Relaxed structures: amorphous As40Ge11Te49

A learned potential made each cell by melting and quenching, and DFT then relaxed it at 0 K.

A cell of the glass, with its volume free (As40Ge11Te49), relaxed in r2SCAN+rVV10:
100
Lattice="14.6963 0 0 0 14.6963 0 0 0 14.6963" pbc="T T T"
As 14.457 11.397 0.044
As 8.258 5.445 0.104
As 10.423 6.714 0.214
As 7.737 0.526 0.254
As 13.225 9.198 0.268
Te 11.414 13.04 0.431
Te 4.682 8.979 1.083
Ge 9.581 8.838 1.252
As 4.651 1.867 1.515
As 0.319 7.941 1.497
As 2.5 3.111 1.594
Te 13.357 4.301 1.72
As 13.836 0.945 2.13
Te 11.713 9.914 2.289
As 7.865 2.939 2.692
Te 7.018 11.375 2.775
As 13.68 13.198 2.799
Ge 1.353 1.538 3.127
Te 1.145 9.861 3.117
Te 9.821 14.353 3.077
Te 5.355 5.524 3.214
Te 7.847 8.723 3.246
Te 8.791 5.342 3.35
Te 13.653 6.574 3.318
Ge 3.326 8.395 3.301
Te 2.873 14.146 3.357
Te 2.534 5.908 3.456
As 5.526 2.944 3.65
As 11.168 3.163 3.938
As 12.892 1.432 4.354
As 9.142 1.763 4.528
As 11.94 13.805 4.542
Te 0.736 13.061 4.804
Ge 6.544 12.025 5.264
As 10.338 8.278 5.369
Te 4.807 8.639 5.476
Te 0.49 2.293 5.567
As 10.008 10.731 5.656
Te 4.111 11.273 5.825
Te 6.45 14.584 5.761
Ge 9.136 5.173 5.978
Te 13.368 10.86 5.97
Te 0.871 7.912 6.197
Te 11.601 4.337 6.266
Te 3.354 2.509 6.647
As 8.459 7.395 6.736
As 7.922 10.826 6.945
As 9.753 14.352 7.146
Te 7.584 3.487 7.2
Te 3.929 5.086 7.42
As 11.872 8.119 7.416
As 0.778 10.211 7.484
As 11.463 10.524 7.753
Te 1.923 13.666 8.106
Te 12.155 14.055 8.148
As 1.941 6.673 8.244
As 6.203 13.698 8.274
Ge 9.042 1.677 8.498
As 8.457 12.677 8.515
As 14.351 5.91 8.759
Ge 2.275 1.412 8.88
Te 9.863 7.259 8.943
Te 14.526 2.211 9.251
Te 6.745 1.146 9.644
Te 5.571 7.333 9.667
Te 14.071 9.991 9.71
Te 3.961 10.868 9.66
Te 10.824 2.682 10.179
As 1.926 12.396 10.435
Ge 11.827 0.249 10.6
Ge 0.239 4.401 10.596
As 14.255 7.55 10.637
Te 7.114 9.453 10.561
Te 3.585 1.639 11.093
Te 6.948 5.331 11.094
As 2.03 7.665 11.064
Te 2.601 5.087 11.457
Te 9.694 13.7 11.531
As 5.756 12.916 11.906
Ge 3.385 13.824 11.872
As 5.088 10.503 11.999
Te 14.011 14.451 12.124
Te 10.366 9.755 12.355
Te 13.169 4.609 12.503
As 10.039 7.168 12.519
As 7.591 7.056 12.976
As 12.812 12.24 12.999
As 7.226 2.113 13.106
As 9.177 3.765 13.197
As 1.387 7.999 13.418
Te 1.849 10.547 13.389
Ge 9.912 0.046 13.897
Te 1.131 2.253 14.211
Te 3.731 6.976 14.236
Te 8.424 10.43 14.203
Te 2.271 13.91 14.186
Te 5.35 3.527 14.291
As 0.296 4.807 14.398
Te 5.967 13.357 14.496
Te 10.896 2.359 14.613

A cell of the glass, with its volume free (As40Ge11Te49), relaxed in r2SCAN+rVV10:
100
Lattice="14.745 0 0 0 14.745 0 0 0 14.745" pbc="T T T"
Ge 7.216 6.599 0.029
Te 0.369 6.377 0.233
Te 0.497 1.982 0.278
Ge 5.073 13.504 0.306
As 8.413 0.65 0.413
Te 4.515 9.413 0.642
As 13.964 13.519 0.723
As 13.48 11.057 0.833
As 9.359 10.054 0.905
Ge 14.394 4.121 1.435
As 8.721 12.403 1.38
Te 8.894 3.002 1.474
As 1.607 13.562 1.511
Te 3.082 5.633 1.62
Te 12.395 8.052 1.837
As 12.053 4.417 2.124
Te 5.401 4.063 2.427
As 11.149 2.111 2.48
Te 6.818 6.478 2.65
As 6.178 9.5 2.669
As 10.162 7.191 2.827
Te 1.64 11.344 2.886
Ge 6.91 11.878 2.936
Te 5.232 13.866 2.9
As 10.63 9.632 3.015
Ge 1.373 4.45 3.141
Te 13.008 13.885 3.16
Te 2.379 2.215 4.047
As 12.695 4.708 4.514
As 4.524 9.844 4.497
Ge 14.449 12.141 4.471
Te 0.17 6.17 4.682
As 10.73 2.341 4.982
Te 13.429 9.832 4.981
Te 9.049 4.338 5.124
As 10.86 6.299 5.09
Te 8.19 11.663 5.183
Te 3.911 7.432 5.3
Te 6.499 1.633 5.497
Te 8.988 0.404 5.553
Ge 6.39 10.022 6.118
Te 3.051 13.864 6.141
Te 13.944 1.856 6.301
As 1.647 2.93 6.413
Te 11.665 13.167 6.38
Te 7.605 7.742 6.592
Ge 0.642 13.015 6.623
As 9.913 9.009 6.701
Te 4.998 4.428 7.28
Ge 13.315 10.121 7.542
As 3.063 1.271 7.61
As 13.216 4.072 7.717
Te 13.156 7.511 7.822
As 6.76 2.582 7.923
Te 3.7 8.237 8.038
As 14.023 14.561 8.004
Te 0.975 10.967 8.176
Te 10.803 3.368 8.439
As 10.585 7.3 8.384
Te 5.488 10.847 8.438
As 9.49 10.716 8.503
As 11.727 11.765 8.562
Te 7.141 13.3 8.614
As 1.475 5.884 8.882
Te 5.599 0.683 9.54
Te 1.288 0.911 9.473
Ge 3.804 5.076 9.538
As 14.606 4.052 9.809
Te 9.87 0.131 9.918
As 5.575 6.669 10.397
Te 10.024 8.956 10.375
As 11.436 2.096 10.635
Te 3.321 13.148 10.601
As 12.738 5.459 10.771
Te 3.652 3.04 11.119
Ge 1.316 6.826 11.155
Te 6.992 4.55 11.374
Te 2.97 8.87 11.401
As 9.487 5.52 11.5
Te 13.688 7.741 11.613
Te 5.04 11.554 11.917
Te 14.662 12.887 12.139
As 10.11 13.364 12.149
As 7.613 13.448 12.354
As 10.295 3.348 12.486
Te 13.79 2.008 12.577
As 4.523 7.099 12.609
As 2.156 14.204 12.787
As 7.415 1.126 12.933
Te 1.798 4.857 12.865
As 12.541 4.309 13.015
Te 0.215 10.502 13.482
As 6.274 8.595 13.599
Te 4.948 1.042 13.789
Te 9.711 6.645 13.905
Te 11.307 10.769 14.043
Te 10.79 0.305 14.056
Te 6.097 4.29 14.206
As 7.022 12.112 14.332
As 2.902 12.452 14.378

A cell of the glass, with its volume free (As40Ge11Te49), relaxed in r2SCAN+rVV10:
100
Lattice="14.7086 0 0 0 14.7086 0 0 0 14.7086" pbc="T T T"
Ge 0.187 10.231 0.123
Te 11.245 11.992 0.265
As 14.666 1.886 0.841
As 11.276 6.313 0.847
Te 8.833 5.117 0.914
Te 8.583 11.421 0.925
As 11.268 8.784 1.037
Te 4.909 6.935 1.333
As 8.847 8.842 1.497
Te 10.658 1.923 1.634
Te 6.914 0.205 1.778
Ge 3.309 1.329 1.905
As 12.905 3.188 2.053
Te 14.635 7.073 2.109
As 1.609 3.089 2.278
As 14.044 9.634 2.411
Te 5.394 10.601 2.662
Te 2.528 13.69 2.714
As 5.324 1.575 3.379
Te 12.869 14.018 3.635
As 8.129 13.544 3.675
Te 12.569 6.375 3.923
Te 6.671 6.774 4
Te 9.309 8.263 4.031
Ge 13.315 1.853 4.106
Te 1.178 10.474 4.173
Te 11.317 10.501 4.26
Ge 5.907 12.653 4.26
As 1.035 2.132 4.518
As 4.222 14.424 4.616
As 5.35 8.935 4.728
Te 3.187 5.081 4.812
Ge 1.528 7.886 4.778
As 0.662 4.465 5.248
Te 10.132 4.763 5.281
Te 7.98 0.558 5.652
As 7.342 9.947 5.819
As 13.772 7.716 5.857
As 13.637 12.879 5.865
Te 11.747 2.555 6.114
As 4.233 3.191 6.339
As 12.5 9.801 6.442
As 6.106 11.899 6.592
Te 1.304 13.759 6.61
Te 9.893 11.832 7.315
Te 2.375 7.601 7.405
As 10.908 8.113 7.426
As 7.34 3.45 7.482
Te 3.727 11.35 7.633
As 7.768 13.526 7.721
Te 0.521 4.11 7.822
As 5.333 4.889 7.79
Te 6.986 8.337 7.837
As 12.905 6.699 7.931
Te 12.615 14.44 7.86
Te 9.357 5.051 7.983
As 2.582 2.527 8.128
Te 5.363 0.542 8.307
Ge 4.506 8.937 8.306
Te 1.124 9.808 8.778
As 0.29 14.429 8.954
Te 9.414 1.012 9.081
As 7.157 2.292 9.682
As 10.862 11.426 9.74
Ge 13.713 8.315 9.802
Te 3.97 3.986 9.882
Te 10.337 8.837 9.944
Te 6.907 11.666 10.278
Te 14.523 12.291 10.526
Te 3.769 14.559 10.484
Ge 12.708 1.367 10.604
Te 11.734 3.913 10.643
Te 4.082 8.179 10.772
As 6.516 7.203 10.903
Te 0.298 6.331 11.074
Te 8.85 4.375 11.225
Ge 9.379 14.442 11.38
As 9.211 11.982 11.508
Te 0.39 1.966 11.639
Ge 5.733 13.456 11.798
Te 6.102 5.035 12.403
As 1.502 13.052 12.426
As 3.022 11.07 12.483
Te 7.33 0.595 12.702
Te 11.417 0.519 12.822
As 13.621 9.47 12.85
Te 7.587 8.621 12.898
As 11.493 6.338 13.123
As 12.064 3.953 13.241
As 13.932 7.033 13.341
As 11.232 9.799 13.477
As 0.301 3.586 13.721
Te 2.93 3.852 13.732
As 9.898 2.883 13.944
Te 4.792 12.365 13.934
Te 2.912 7.401 14.022
Te 3.722 1.223 14.05
Ge 6.963 6.583 14.404
Te 0.069 12.841 14.626
As 2.609 9.928 14.679

A cell of the glass, with its volume free (As40Ge11Te49), relaxed in r2SCAN+rVV10:
100
Lattice="14.6801 0 0 0 14.6801 0 0 0 14.6801" pbc="T T T"
As 7.762 1.904 0.412
Te 9.984 5.333 0.495
As 6.378 13.317 0.644
Te 0.681 7.792 0.79
As 6.965 10.388 0.796
Te 12.56 12.416 0.878
Ge 7.502 5.963 0.976
As 10.632 10.652 1.305
Te 2.325 3.029 1.712
Te 13.329 4.531 1.692
Ge 3.812 5.173 1.658
As 3.21 11.757 1.917
As 0.846 10.984 2.072
Te 7.753 8.195 2.233
Te 5.274 0.275 2.396
Te 6.144 4.29 2.424
As 9.868 14.091 2.709
As 11.681 2.83 2.794
As 13.423 1.052 2.893
As 0.897 7.319 3.342
As 0.62 4.171 3.384
Te 1.591 13.181 3.412
Te 12.11 7.604 3.563
Te 3.472 6.815 3.696
Te 8.334 12.195 3.706
Te 8.885 1.655 3.759
As 0.939 9.68 4.164
Te 12.064 13.869 4.215
Ge 6.453 13.898 4.5
As 14.387 2.312 4.788
Te 9.214 4.901 4.83
Te 13.061 9.848 4.804
Ge 11.613 3.968 5.02
As 2.014 1.531 5.135
Te 4.414 9.592 5.14
As 13.152 5.922 5.346
Te 5.907 2.563 5.829
As 7.787 0.738 5.94
Te 2.781 3.841 6.194
Te 4.592 13.026 6.249
Te 6.039 6.045 6.427
Ge 2.182 10.288 6.504
Te 9.614 9.701 6.734
Te 14.559 13.43 6.737
As 9.446 6.416 6.963
Te 11.853 2.399 7.113
As 7.993 11.713 7.227
Te 1.486 7.74 7.306
As 1.887 0.451 7.36
As 5.685 8.49 7.447
Te 10.065 13.362 7.401
Te 12.04 6.741 7.53
Ge 4.445 1.83 7.92
As 11.463 11.194 7.933
Te 0.84 4.307 8.098
As 9.573 2.617 8.398
Te 5.696 14.165 8.528
As 0.343 1.814 8.83
Ge 6.883 5.196 8.811
As 4.051 7.244 8.895
As 9.334 5.014 8.969
Te 3.86 10.751 9.076
Te 13.209 13.587 9.261
As 0.829 8.515 9.807
Te 7.705 11.404 9.847
As 0.243 11.614 9.756
Te 5.389 3.352 9.911
Te 6.508 7.433 10.108
Ge 10.249 10.928 10.101
Te 2.529 12.97 10.113
As 10.603 1.888 10.585
As 12.815 3.123 10.709
As 3.182 8.788 10.654
Te 1.901 1.688 10.984
Te 10.537 8.501 10.951
Te 0.388 6.515 11.489
Te 7.595 0.398 11.703
As 9.451 3.721 11.804
Te 11.116 12.745 11.804
Te 2.855 5.367 11.967
Te 11.713 5.1 12.065
As 0.082 0.178 12.231
Te 0.229 10.888 12.304
As 13.719 2.356 12.9
As 6.501 2.479 12.956
Te 5.711 10.018 13.238
Te 6.38 6.104 13.327
Ge 12.524 11.116 13.289
As 9.499 8.681 13.424
As 4.863 13.63 13.415
Te 4.173 1.494 13.733
Ge 9.744 2.93 14.08
Ge 3.927 6.416 14.145
As 8.947 11.028 14.12
Te 11.708 1.205 14.237
As 2.772 12.491 14.205
As 8.39 14.382 14.187
As 11.72 9.054 14.414
Te 3.284 8.911 14.537
Te 1.083 14.469 14.663

A cell of the glass, with its volume free (As40Ge11Te49), relaxed in r2SCAN+rVV10:
100
Lattice="14.6952 0 0 0 14.6952 0 0 0 14.6952" pbc="T T T"
Te 11.245 1.771 0.336
Ge 11.152 13.884 0.301
As 0.608 3.511 0.417
Te 5.132 0.642 0.85
Te 8.038 3.642 0.917
Ge 7.628 9.79 0.857
As 9.851 10.884 0.914
Te 13.352 12.83 1.209
Ge 13.459 2.363 1.627
Te 0.4 5.841 1.597
Ge 7.732 6.249 1.62
As 9.222 13.141 1.616
Te 4.665 6.013 1.917
Ge 5.298 2.834 2.386
Te 10.255 6.749 2.386
As 3.227 12.127 2.385
As 3.459 9.662 2.483
Te 0.88 9.27 2.585
Te 14.639 0.188 2.721
Ge 2.41 5.166 3.141
Te 2.703 2.6 3.172
Te 6.933 8.859 3.287
Te 5.63 12.856 3.294
Te 8.785 2.837 3.639
As 10.686 13.545 3.596
Te 12.525 3.571 3.718
As 11.416 11.223 4.059
As 9.381 8.428 4.232
Te 13.001 7.791 4.385
As 13.846 11.738 4.381
As 6.443 2.051 4.483
As 2.306 12.263 4.698
Te 13.39 1.233 5.139
As 0.116 9.553 5.101
Te 8.54 13.886 5.086
As 4.175 13.843 5.295
Te 2.377 6.348 5.489
As 8.595 6.526 5.683
As 10.861 5.554 5.892
Te 5.835 4.065 6.041
Te 3.426 10.309 6.094
As 0.197 5.097 6.25
Te 8.347 11.401 6.329
As 10.929 10.982 6.448
Te 14.1 13.06 6.67
As 11.9 7.642 6.77
Te 2.164 1.787 6.86
As 4.956 12.29 7.047
As 11.482 13.297 6.997
Te 9.754 2.035 7.08
Ge 4.578 2.465 7.676
As 13.293 2.691 7.827
Te 6.237 0.409 7.983
Ge 10.237 4.405 7.965
As 8.766 7.5 7.993
Te 14.035 6.794 8.055
Te 6.39 8.615 8.105
As 0.885 3.641 8.208
As 3.364 13.219 8.776
As 8.216 5.285 9.037
Te 3.557 5.839 9.237
As 12.803 0.776 9.382
As 12.145 4.175 9.529
As 11.255 13.02 9.477
Te 9.15 1.402 9.746
Te 9.883 10.705 9.71
As 13.479 11.951 9.798
Te 12.444 9.522 9.879
Te 2.669 10.97 9.948
Te 0.62 0.51 10.088
Te 4.876 3.51 10.072
As 5.181 14.154 10.23
Te 6.74 12.034 10.381
As 11.407 2.221 10.876
Te 6.581 8.358 10.876
As 9.484 5.009 11.205
Te 3.969 7.453 11.349
Te 10.428 7.468 11.309
Te 0.034 6.032 12.019
Te 2.869 1.998 12.238
As 2.837 12.337 12.199
Ge 0.713 13.627 12.184
As 13.459 12.105 12.286
As 14.694 9.953 12.581
As 10.734 13.395 12.644
Te 7.309 4.751 12.661
Ge 12.472 7.015 12.879
Ge 7.644 12.375 12.851
Te 8.472 0.168 13.037
As 13.803 3.78 13.106
As 9.779 11.113 13.088
As 5.089 2.45 13.642
Te 7.562 7.638 14.023
As 1.679 11.073 14.032
Te 1.306 0.504 14.168
Te 11.64 4.927 14.15
Te 3.748 4.668 14.309
Te 13.013 9.075 14.387
Te 3.121 8.969 14.618
Te 5.889 11.541 14.596

A cell of the glass, with its volume free (As40Ge11Te49), relaxed in r2SCAN+rVV10:
100
Lattice="14.6012 0 0 0 14.6012 0 0 0 14.6012" pbc="T T T"
Ge 2.592 6.493 0.139
As 7.126 2.497 0.246
As 0.66 4.987 0.19
As 10.014 5.243 0.262
Te 3.088 10.84 0.266
As 1.079 14.158 0.444
Ge 10.566 12.768 0.527
As 12.054 0.13 0.7
As 6.346 6.644 0.799
Te 10.286 7.739 1.185
Te 8.216 13.69 1.199
Ge 7.776 4.697 1.286
As 2.013 8.693 1.252
Te 0.636 1.912 1.392
Te 5.05 1.79 1.72
Te 12.983 7.287 1.82
Te 5.56 10.36 1.754
As 4.269 5.811 1.874
Te 11.594 3.978 1.997
Te 11.057 11.065 2.449
Ge 14.466 9.518 2.506
As 13.518 11.862 2.84
As 9.797 2.295 2.897
As 3.533 7.866 3.093
Te 2.373 12.919 3.433
Te 13.345 1.4 3.697
Te 8.208 4.197 3.788
Te 1.489 6.407 3.9
Te 7.806 9.91 3.989
As 6.627 12.624 4.423
Te 6.19 0.748 4.599
Te 6.794 7.391 4.583
As 2.263 2.105 4.751
As 11.006 2.128 5.039
Te 0.171 8.72 4.98
Ge 4.277 12.252 5.111
Te 4.852 4.603 5.196
Te 0.001 3.234 5.394
Te 13.284 11.542 5.422
Te 10.823 8.194 5.606
Te 10.173 14.346 5.618
Ge 1.885 14.378 5.556
Te 3.939 9.774 5.833
As 11.563 5.67 5.932
Ge 8.547 7.295 6.549
As 3.805 2.643 6.622
As 7.836 0.533 6.661
Te 14.305 13.943 6.946
Te 7.315 12.538 6.981
As 3.974 6.234 7.054
As 3.732 13.694 7.062
Te 9.446 5.016 7.438
Te 13.606 5.914 7.626
As 2.39 11.81 7.977
As 2.749 4.285 8.156
As 4.441 10.485 8.303
As 5.981 5.615 8.38
Te 7.695 8.952 8.445
Te 13.71 8.587 8.599
Te 1.291 1.247 8.819
Te 10.779 11.079 8.783
As 5.925 2.13 8.978
As 11.986 2.747 9.049
As 11.124 8.487 9.137
As 9.166 0.495 9.28
Te 2.862 8.618 9.266
As 4.634 4.107 9.82
Te 13.305 11.559 9.943
As 6.155 7.49 9.993
Te 11.687 0.375 10.063
Ge 14.246 2.861 10.061
Te 4.543 0.321 10.299
Te 8.009 13.02 10.438
Te 8.104 2.634 10.512
Te 1.944 12.408 10.599
Te 0.201 5.403 10.76
Te 11.027 4.239 10.99
As 2.83 10.069 11.523
Te 5.492 10.414 11.641
Te 7.807 6.226 11.692
Te 11.214 8.367 11.824
As 6.492 14.433 12.021
Ge 12.214 10.762 12.229
As 14.213 2.072 12.414
Te 3.613 6.794 12.391
As 1.325 3.923 12.657
As 10.248 12.225 12.736
Te 0.402 8.308 12.752
As 5.575 3.161 13.026
Te 2.668 0.55 13.083
As 5.177 12.573 13.078
As 12.236 3.358 13.161
Ge 5.801 5.623 13.241
Te 8.662 10.2 13.263
Te 10.472 1.442 13.647
As 13.66 13.876 13.586
As 13.532 6.486 13.848
Te 14.124 11.191 13.96
As 3.484 2.745 14.408
Ge 6.975 11.75 14.576
